Relaxed structures: amorphous Zn60Ga22Hf18 oxide

A learned potential made each cell by melting and quenching, and DFT then relaxed it at 0 K.

A cell of the glass, with its volume free (Ga10Hf8O58Zn27), relaxed in r2SCAN+rVV10:
103
Lattice="10.7808 0 0 0 10.7808 0 0 0 10.7808" pbc="T T T"
O 9.388 6.523 0.077
O 1.599 10.376 0.126
O 9.347 1.262 0.302
O 6.603 0.288 0.466
Zn 8.832 4.727 0.534
O 3.909 1.631 0.648
Zn 7.635 7.277 0.644
O 3.439 4.576 0.684
O 6.258 2.993 0.776
Ga 1.56 4.361 0.821
O 1.255 2.518 0.881
O 9.93 9.493 1.246
Zn 8.068 10.135 1.288
Zn 0.09 7.49 1.379
Hf 2.348 0.749 1.523
Zn 5.481 1.27 1.702
O 7.334 5.606 1.718
Zn 4.899 8.865 1.727
O 6.874 8.625 1.916
Zn 10.134 2.086 2.143
O 9.695 4.066 2.132
O 1.32 5.62 2.129
Zn 6.321 4.051 2.349
Zn 3.336 5.734 2.384
O 3.597 10.3 2.635
O 0.79 0.662 2.819
O 9.497 7.144 2.764
O 1.127 8.621 2.778
O 8.839 0.538 2.949
O 4.079 7.454 2.982
Ga 10.478 9.958 2.985
Hf 8.623 5.439 3.302
O 4.864 4.715 3.365
O 5.865 1.208 3.538
Zn 0.662 4.493 3.638
Zn 7.837 8.387 3.619
O 3.241 1.898 3.91
O 7.599 3.77 3.997
Hf 2.724 8.822 4
O 0.03 2.746 4.145
Ga 7.51 0.721 4.205
Zn 5.382 6.58 4.274
Zn 0.067 7.334 4.303
Ga 3.836 3.576 4.425
O 2.445 4.767 4.449
Ga 4.429 0.502 4.517
O 7.318 6.68 4.491
O 9.819 9.007 4.49
Zn 1.389 1.477 4.678
O 10.078 5.51 4.921
Zn 9.182 2.948 5.048
O 4.428 9.455 4.989
O 7.338 9.835 4.97
O 1.813 7.431 5.173
O 1.773 10.211 5.206
Zn 6.592 3.431 5.619
O 7.684 1.756 5.756
Ga 2.742 6.016 5.839
O 4.506 6.506 6.024
Ga 8.893 9.617 5.965
O 4.69 3.584 6.089
Zn 8.141 6.533 6.328
O 4.77 0.927 6.363
O 10.049 0.154 6.508
O 1.8 1.731 6.646
Zn 0.113 4.887 6.676
O 7.18 4.929 6.848
Zn 4.607 9.671 6.874
O 9.708 3.328 6.954
O 8.354 8.274 7.09
Hf 1.324 10.642 7.123
Zn 3.566 2.293 7.217
O 1.911 5.128 7.171
Zn 5.274 5.205 7.222
Zn 6.437 1.015 7.371
Ga 9.631 1.619 7.573
O 9.802 5.978 7.934
O 3.034 9.913 8.006
Zn 8.498 4.48 8.172
O 6.047 9.858 8.175
O 8.07 1.254 8.415
O 0.604 9.403 8.643
Ga 7.474 8.753 8.656
O 0.204 1.187 8.813
Zn 2.693 5.188 8.921
O 2.991 2.99 8.985
O 3.261 7.078 8.989
O 4.95 4.903 9.081
O 5.635 1.812 9.194
Ga 10.641 6.351 9.524
Zn 5.03 6.893 9.481
Zn 1.168 2.634 9.554
Hf 2.413 8.797 9.641
O 6.781 7.37 9.659
O 8.316 3.706 9.845
O 8.646 9.567 9.751
O 0.876 4.698 9.88
Zn 5.224 10.608 9.857
Hf 10.361 10.398 10.188
Hf 7.6 1.888 10.258
Hf 4.564 3.269 10.262
O 1.031 7.498 10.42
O 4.171 9.189 10.705

A cell of the glass, with its volume free (Ga10Hf8O58Zn27), relaxed in r2SCAN+rVV10:
103
Lattice="10.7461 0 0 0 10.7461 0 0 0 10.7461" pbc="T T T"
Zn 6.824 9.199 0.04
O 3.076 10.044 0.115
O 5.533 7.596 0.225
Ga 4.291 0.651 0.474
Zn 10.716 5.32 0.549
O 0.259 1.052 0.611
O 8.248 7.618 0.618
O 6.335 4.833 0.878
Zn 7.695 3.373 1.009
Zn 1.526 2.62 1.132
Ga 4.808 3.624 1.113
Zn 4.153 8.715 1.293
O 5.607 10.319 1.252
O 3.408 2.002 1.502
O 9.279 4.393 1.516
O 8.505 1.17 1.608
O 10.331 8.97 1.61
O 2.193 8.06 1.814
O 6.049 2.406 1.874
Zn 5.734 6.254 1.981
O 1.199 5.427 2.265
Zn 10.141 1.17 2.511
O 4.1 4.725 2.541
Hf 8.76 8.034 2.58
Hf 6.833 0.649 2.676
O 4.486 7.464 2.816
O 0.59 2.742 2.919
O 7.338 9.385 2.982
Hf 2.696 6.443 3.07
Hf 1.022 9.279 3.146
Hf 10.338 4.487 3.178
Zn 3.674 1.138 3.294
O 7.13 6.79 3.317
O 9.653 6.427 3.457
O 2.677 10.3 3.701
Zn 5.915 8.306 3.948
O 0.175 0.281 3.999
O 5.365 0.621 4.069
Ga 4.291 4.04 4.241
O 8.071 1.016 4.326
O 1.638 7.679 4.299
O 9.975 8.731 4.264
O 8.674 4.112 4.453
Zn 1.227 1.831 4.567
O 3.118 2.594 4.683
Ga 7.793 5.785 4.722
O 3.323 5.489 4.994
Zn 7.494 2.622 5.064
O 0.504 5.104 5.073
Zn 9.181 10.37 5.128
O 5.717 3.384 5.178
Hf 10.641 7.033 5.267
O 4.668 8.578 5.425
Zn 3.199 9.861 5.626
Zn 5.945 10.298 5.623
O 6.24 5.87 5.737
Zn 4.471 6.804 6.023
O 7.493 9.264 5.951
Zn 4.49 2.042 6.092
Zn 1.993 4.308 6.122
O 8.92 6.362 6.103
O 0.628 2.703 6.211
Zn 9.826 4.019 6.287
O 4.524 0.29 6.729
O 1.765 10.242 6.82
O 7.85 3.41 6.934
O 0.695 7.433 7.083
O 9.843 10.183 7.053
Zn 0.675 1.059 7.277
Hf 6.103 4.606 7.269
O 4.581 3.365 7.551
Ga 0.559 9.162 7.666
O 7.338 0.75 7.773
Hf 8.003 9.554 7.845
O 4.704 6.118 7.884
O 2.03 4.665 8.062
O 10.169 4.671 8.15
Zn 8.779 6.118 8.057
Ga 8.249 2.25 8.316
Zn 5.475 0.289 8.409
O 10.058 1.821 8.628
Zn 0.752 6.173 8.556
O 8.947 7.939 8.641
O 1.876 1.798 8.846
O 7.171 5.375 8.785
O 6.117 9.178 8.787
Ga 0.589 3.285 8.896
Zn 3.6 2.595 9.023
Ga 3.423 5.398 9.088
Zn 4.789 7.801 9.106
O 2.957 7.145 9.498
O 0.599 9.354 9.521
O 4.965 1.464 9.774
Zn 1.527 0.273 10.08
O 8.04 2.42 10.111
O 8.592 10.092 10.067
O 3.894 4.115 10.306
O 0.154 6.896 10.291
Ga 9.728 8.47 10.361
Zn 7.041 6.261 10.457
Ga 9.258 1.049 10.588
O 0.96 3.869 10.575
Zn 1.775 8.103 10.666

A cell of the glass, with its volume free (Ga10Hf8O58Zn27), relaxed in r2SCAN+rVV10:
103
Lattice="10.781 0 0 0 10.781 0 0 0 10.781" pbc="T T T"
Zn 10.061 1.818 0.022
O 1.105 1.203 0.067
O 5.94 10.085 0.137
Ga 10.509 7.549 0.228
Zn 1.087 10.069 0.239
O 7.266 1.789 0.367
Zn 2.967 7.518 0.532
O 2.966 9.452 0.504
Zn 2.604 2.38 0.622
O 9.521 6.06 0.588
Ga 5.54 1.124 0.664
O 9.203 3.388 0.766
O 6.565 6.681 0.915
Hf 5.178 5.258 1.039
O 8.22 9.069 1.162
Zn 6.319 8.553 1.265
O 1.882 4.04 1.379
O 0.082 8.867 1.452
O 3.88 1.392 1.577
Zn 10.649 4.461 1.567
Ga 8.088 5.986 1.701
O 9.447 0.874 1.873
O 3.782 6.534 2.026
O 7.095 4.389 2.16
Hf 8.151 2.423 2.313
Zn 3.041 10.448 2.279
O 6.356 1.13 2.574
Hf 9.42 9.773 2.606
O 4.488 4.139 2.725
O 0.737 5.9 2.696
O 5.085 8.941 2.727
Hf 2.584 5.115 3.06
O 1.236 10.738 3.114
Zn 4.561 2.105 3.242
O 10.137 3.323 3.279
O 8.71 6.606 3.318
Zn 0.249 1.653 3.361
Ga 5.924 10.406 3.656
Ga 10.482 6.883 3.78
Ga 4.493 7.5 3.776
O 7.632 9.469 3.849
O 4.059 0.244 3.905
O 5.923 6.325 3.872
O 10.461 8.667 4.052
O 7.609 2.835 4.202
Hf 6.23 4.331 4.199
O 9.572 0.243 4.413
O 2.94 6.699 4.385
Zn 7.362 7.483 4.414
O 2.067 3.937 4.601
Zn 0.133 4.294 4.92
O 4.922 2.93 5.021
Hf 0.631 10.183 5.033
O 1.018 1.408 5.334
O 4.966 8.482 5.449
O 6.285 0.215 5.493
Zn 2.726 2.419 5.503
O 0.099 6.347 5.509
Zn 3.749 10.006 5.456
Hf 8.246 10.269 5.811
O 7.197 4.827 5.865
Zn 8.269 3.176 6.048
Zn 1.992 7.09 5.964
O 2.073 9.214 6.056
O 7.761 8.126 6.172
Ga 5.391 1.639 6.304
O 3.623 1.099 6.599
O 10.133 3.72 6.616
O 10.057 9.526 6.637
O 8.696 1.344 6.705
Zn 9.557 7.461 6.692
Zn 10.599 1.812 6.795
Hf 5.889 8.643 7.244
Zn 6.603 5.065 7.671
O 2.573 6.678 7.729
Zn 2.618 10.507 7.682
O 6.172 2.262 7.828
O 4.71 4.427 7.818
O 7.265 10.008 7.801
O 0.98 0.667 8.016
O 5.78 6.887 8.102
O 4.2 9.451 8.095
O 10.137 6.496 8.226
Ga 9.895 4.675 8.275
Zn 7.587 1.103 8.373
Ga 4.124 6.038 8.472
Zn 10.213 10.191 8.474
O 8.118 4.294 8.616
Zn 1.086 7.301 8.688
Zn 1.416 2.208 9.042
Ga 4.724 2.984 9.047
O 0.273 3.773 9.379
O 9.118 0.62 9.527
O 2.903 3.304 9.604
O 0.216 8.834 9.592
O 4.574 1.265 9.805
Zn 4.267 10.095 9.899
Zn 1.807 4.819 10.245
Zn 7.633 3.521 10.261
O 3.988 6.071 10.313
O 5.658 3.862 10.482
O 1.349 6.661 10.589
Zn 7.887 10.521 10.717

A cell of the glass, with its volume free (Ga10Hf8O58Zn27), relaxed in r2SCAN+rVV10:
103
Lattice="10.82 0 0 0 10.82 0 0 0 10.82" pbc="T T T"
O 4 5.095 0.023
O 4.159 1.453 0.255
Hf 7.574 3.304 0.36
Zn 1.101 9.029 0.421
O 0.275 5.003 0.584
O 8.063 5.198 0.912
O 5.365 7.337 0.914
Zn 3.451 6.837 0.983
O 2.069 10.591 0.965
Hf 3.845 3.372 1.171
Hf 9.661 6.389 1.33
O 5.857 3.1 1.418
O 6.875 10.605 1.434
O 10.706 8.203 1.579
Zn 8.97 9.297 1.692
Zn 10.515 1.757 1.821
Zn 5.742 9.038 1.77
O 8.584 2.441 1.851
O 8.152 7.593 1.956
Zn 5.389 1.119 2.299
Zn 0.841 4.386 2.296
Zn 6.568 6.531 2.441
O 9.875 0.025 2.452
Ga 2.762 0.078 2.573
O 2.847 4.391 2.707
O 3.407 1.855 2.797
O 2.766 7.414 2.836
O 4.417 10.155 2.775
Zn 8.028 0.723 3.014
O 10.613 5.949 3.151
Zn 0.919 7.852 3.198
O 0.676 2.724 3.277
Zn 7.257 3.574 3.351
O 6.009 5.067 3.516
O 5.932 8.109 3.547
O 1.527 10.148 3.72
O 6.596 1.747 3.794
Zn 2.574 5.869 4.005
Zn 4.103 8.476 3.979
O 8.307 9.852 4.169
O 8.773 4.289 4.312
Hf 2.618 2.942 4.387
Hf 10.317 10.185 4.379
Zn 10.032 2.973 4.679
Ga 9.461 5.967 4.73
O 10.592 8.154 4.735
Ga 7.231 8.535 4.769
O 9.941 1.125 5.173
O 4.43 3.395 5.206
Ga 5.252 5.104 5.172
O 7.95 6.895 5.214
O 1.794 4.589 5.298
O 3.934 6.46 5.262
Zn 5.956 1.932 5.589
Zn 2.297 10.34 5.554
O 2.146 1.491 5.689
O 3.666 9.098 5.819
O 0.516 10.067 6.346
O 10.376 6.074 6.375
O 6.455 8.771 6.445
O 4.912 0.687 6.575
O 10.574 3.181 6.627
Ga 0.006 8.011 6.628
Ga 3.352 7.431 6.698
Ga 0.708 4.728 6.841
O 5.878 5.464 6.879
Hf 0.201 1.219 6.986
O 6.991 2.786 7.028
Zn 7.193 6.994 7.053
Zn 3.356 1.656 7.322
O 1.648 7.571 7.41
O 9.309 8.471 7.52
Hf 5.105 9.753 7.514
Ga 5.917 3.953 7.937
O 9.499 0.851 8.164
Zn 8.383 2.371 8.227
O 4.212 7.993 8.233
O 1.592 1.804 8.35
O 4.352 3.027 8.415
O 1.329 4.797 8.612
O 3.537 10.8 8.772
Zn 2.485 8.795 8.924
O 7.355 7.037 9.028
Ga 8.832 8.207 9.211
O 6.144 10.185 9.153
Zn 3.042 4.184 9.304
Zn 5.172 1.307 9.421
Zn 8.461 5.435 9.478
O 1.046 10.004 9.507
O 9.133 3.638 9.582
O 6.534 4.504 9.604
Zn 10.194 0.121 9.77
Zn 0.946 6.265 9.843
O 7.151 1.695 9.93
Zn 0.242 3.431 10.077
O 9.856 6.874 10.068
Hf 2.256 0.97 10.16
Zn 5.8 6.244 10.211
O 8.803 9.662 10.421
Ga 7.266 10.735 10.445
O 2.193 7.55 10.51
O 0.176 1.555 10.79
O 2.243 3.025 10.762

A cell of the glass, with its volume free (Ga10Hf8O58Zn27), relaxed in r2SCAN+rVV10:
103
Lattice="10.6909 0 0 0 10.6909 0 0 0 10.6909" pbc="T T T"
Ga 9.427 5.106 0.024
Zn 9.78 10.014 0.023
O 3.648 1.282 0.205
O 4.796 6.43 0.227
O 6.192 0.276 0.315
O 8.314 8.819 0.513
O 3.305 9.125 0.468
Zn 8.571 2.426 0.647
Zn 1.083 3.068 0.747
Zn 3.2 5.077 0.687
Hf 2.046 0.189 0.979
Zn 5.178 2.206 0.959
Zn 0.815 7.503 1.095
O 0.643 9.444 1.104
O 9.919 3.667 1.166
O 9.959 6.312 1.271
O 8.985 0.594 1.47
Ga 7.198 0.35 1.855
O 6.952 2.353 1.887
Zn 5.716 6.591 1.896
Zn 8.734 7.773 2.005
O 2.162 4.351 2.133
O 1.312 1.652 2.188
Zn 3.181 8.556 2.436
O 5.112 4.897 2.695
Zn 10.311 0.95 2.81
Zn 9.741 4.971 2.782
O 4.562 2.207 3.031
O 7.129 7.263 2.951
O 1.622 7.482 2.991
O 3.031 10.454 3.046
Zn 2.688 2.832 3.175
Ga 6.161 3.516 3.189
O 4.603 7.672 3.232
O 6.246 10.44 3.294
O 7.986 4.442 3.626
Zn 1.901 5.609 3.556
O 9.581 7.323 3.697
Ga 4.606 0.497 3.77
Zn 6.139 8.604 4.025
Ga 0.331 8.34 4.106
O 0.237 10.193 4.07
O 9.45 1.894 4.326
Zn 4.556 6.073 4.303
O 0.209 4.693 4.352
Zn 7.841 6.353 4.528
Zn 1.92 0.312 4.765
O 1.972 2.262 4.905
Ga 8.233 3.134 4.951
O 6.348 2.959 5.074
O 3.063 5.175 5.099
Zn 0.195 2.922 5.432
Zn 9.757 0.316 5.538
O 4.298 0.234 5.623
O 6.029 5.843 5.61
Ga 0.004 5.88 5.746
O 0.822 7.574 5.762
O 6.539 8.745 5.874
O 8.95 6.328 6.149
O 3.892 7.89 6.115
Zn 2.685 3.572 6.199
Ga 5.761 4.226 6.417
O 9.412 9.324 6.372
O 7.585 0.968 6.548
O 8.993 3.783 6.514
Zn 5.64 1.396 6.564
O 1.544 10.182 6.609
Zn 2.75 6.454 6.724
Ga 7.673 9.787 6.803
O 10.426 1.585 6.902
O 1.2 5.248 7.047
Zn 5.649 7.379 6.982
O 4.41 3.166 7.079
Hf 3.46 9.565 7.08
Hf 0.089 8.438 7.61
Zn 8.746 2.247 7.727
O 1.959 2.674 7.891
O 6.816 4.261 7.934
Hf 8.523 5.476 7.883
O 2.096 8.143 8.206
Hf 1.033 0.828 8.253
O 4.202 6.058 8.386
O 6.919 6.794 8.39
O 3.009 0.402 8.539
O 5.439 1.218 8.549
O 9.615 7.186 8.628
O 7.503 9.719 8.623
O 4.628 8.932 8.652
Zn 1.154 4.36 8.753
O 10.562 9.945 8.901
Hf 3.692 2.381 9.026
O 9.92 4.492 9.05
Ga 6.993 0.628 9.337
O 8.351 1.83 9.535
Hf 5.83 5.27 9.517
Zn 7.911 8.041 9.531
Hf 3.406 7.539 9.675
O 2.402 3.765 10.12
Zn 4.563 10.302 10.06
O 5.037 3.546 10.18
O 0.955 1.238 10.277
O 7.628 5.288 10.41
O 1.987 6.539 10.637

A cell of the glass, with its volume free (Ga10Hf8O58Zn27), relaxed in r2SCAN+rVV10:
103
Lattice="10.6947 0 0 0 10.6947 0 0 0 10.6947" pbc="T T T"
O 3.421 9.797 0.229
Ga 1.92 2.994 0.523
Zn 10.111 5.135 0.514
O 5.94 0.547 0.69
O 6.113 8.359 0.68
O 9.323 7.209 0.866
O 1.329 5.948 1.18
Hf 1.629 10.338 1.252
O 8.12 1.935 1.366
O 0.275 3.433 1.369
Hf 7.155 6.709 1.452
Zn 4.957 3.982 1.583
O 8.294 4.964 1.674
O 5.133 5.903 1.794
Hf 3.15 6.977 1.796
Zn 4.936 9.645 1.806
O 10.617 0.468 1.946
Ga 9.823 2.101 2.005
O 3.111 3.238 1.962
Ga 0.06 7.326 2.154
O 1.594 8.411 2.165
Ga 6.867 1.19 2.556
Zn 1.55 4.499 2.799
O 2.542 0.127 2.947
O 6.34 3.115 3.037
O 4.113 8.3 2.977
O 5.252 0.478 3.15
Zn 3.563 1.701 3.17
Ga 7.995 4.04 3.227
O 6.856 7.331 3.3
O 9.576 8.239 3.415
Zn 9.933 10.105 3.408
O 2.973 5.843 3.5
O 7.979 0.091 3.737
O 9.187 2.632 3.721
O 0.371 6.167 3.664
Zn 5.115 6.585 3.888
Zn 2.814 9.319 4.149
Zn 7.536 8.793 4.32
O 1.203 3.676 4.533
O 8.617 5.141 4.632
Ga 9.634 6.817 4.743
O 3.89 2.414 4.923
Zn 5.649 3.22 4.959
O 10.494 0.211 5.073
Zn 5.498 0.265 5.059
Zn 10.16 4 5.225
O 5.797 5.145 5.165
Hf 1.927 6.41 5.165
O 1.466 8.349 5.278
Hf 8.786 1.209 5.525
O 3.906 7.139 5.635
O 6.712 1.702 5.731
O 3.845 10.043 5.706
Ga 2.445 3.175 5.763
O 8.38 7.602 5.827
O 6.397 9.396 5.826
Zn 7.432 5.849 6.168
O 0.088 5.993 6.223
Zn 0.765 9.841 6.272
O 2.714 4.943 6.426
O 9.46 2.77 6.497
Ga 4.87 8.557 6.495
Hf 4.626 5.503 6.838
Zn 3.297 0.453 7.131
O 8.802 0.012 7.2
O 2.258 2.147 7.272
O 5.94 7.044 7.301
Zn 7.925 8.895 7.268
O 5.092 3.587 7.393
Zn 6.134 1.881 7.589
O 7.645 4.814 7.845
Ga 0.036 6.432 8.022
O 1.636 10.211 7.957
O 4.119 8.737 8.226
Zn 9.161 3.516 8.285
O 9.454 7.745 8.423
O 4.529 1.135 8.489
O 1.686 7.037 8.514
Zn 3.676 2.984 8.625
Zn 1.167 1.388 8.709
O 4.477 5.717 8.847
O 6.788 8.92 8.831
Ga 8.958 0.77 8.898
O 7.565 2.045 8.854
Zn 8.296 6.283 8.953
Zn 6.125 4.465 9.14
O 10.215 2.063 9.223
O 10.046 5.138 9.232
Hf 2.39 8.778 9.287
Hf 5.428 7.557 9.407
O 2.353 3.871 9.696
Zn 2.632 5.715 9.651
O 6.815 6.155 10.146
Zn 9.699 8.606 10.178
Zn 4.274 0.756 10.328
O 8.852 10.306 10.29
O 5.337 3.308 10.49
O 3.503 7.327 10.511
O 0.819 9.18 10.453
Zn 7.015 9.911 10.455
O 2.097 1.262 10.621
Zn 6.904 2.221 10.638
